Relaxed surfaces of PbFI (P4/nmm)

Miller indices refer to the conventional cell with roughly a = 4.2 Å, c = 8.8 Å. A slab's termination, or an adsorbate's site, needn't be the most stable one. Unless it was free, the lattice is the bulk crystal's, which may come from another functional.

A (001) slab (4 F, 4 I and 4 Pb atoms), relaxed in r2SCAN+rVV10:
12
Lattice="4.2097 0 0 0 4.2097 0 0 0 29.2858" pbc="T T F"
I 3.157 3.157 7.187
Pb 1.052 1.052 8.762
F 3.157 1.052 10.194
F 1.052 3.157 10.194
Pb 3.157 3.157 11.627
I 1.052 1.052 13.172
I 3.157 3.157 16.114
Pb 1.052 1.052 17.659
F 3.157 1.052 19.091
F 1.052 3.157 19.091
Pb 3.157 3.157 20.524
I 1.052 1.052 22.099

A (001) slab (6 F, 6 I and 6 Pb atoms), relaxed in r2SCAN+rVV10 with the first 6 atoms held:
18
Lattice="4.2097 0 0 0 4.2097 0 0 0 38.1917" pbc="T T F"
I 3.157 3.157 16.116
Pb 1.052 1.052 17.664
F 3.157 1.052 19.096
F 1.052 3.157 19.096
Pb 3.157 3.157 20.527
I 1.052 1.052 22.076
I 3.157 3.157 7.187
Pb 1.052 1.052 8.762
F 3.157 1.052 10.194
F 1.052 3.157 10.194
Pb 3.157 3.157 11.627
I 1.052 1.052 13.172
I 3.157 3.157 25.02
Pb 1.052 1.052 26.565
F 3.157 1.052 27.997
F 1.052 3.157 27.997
Pb 3.157 3.157 29.43
I 1.052 1.052 31.005
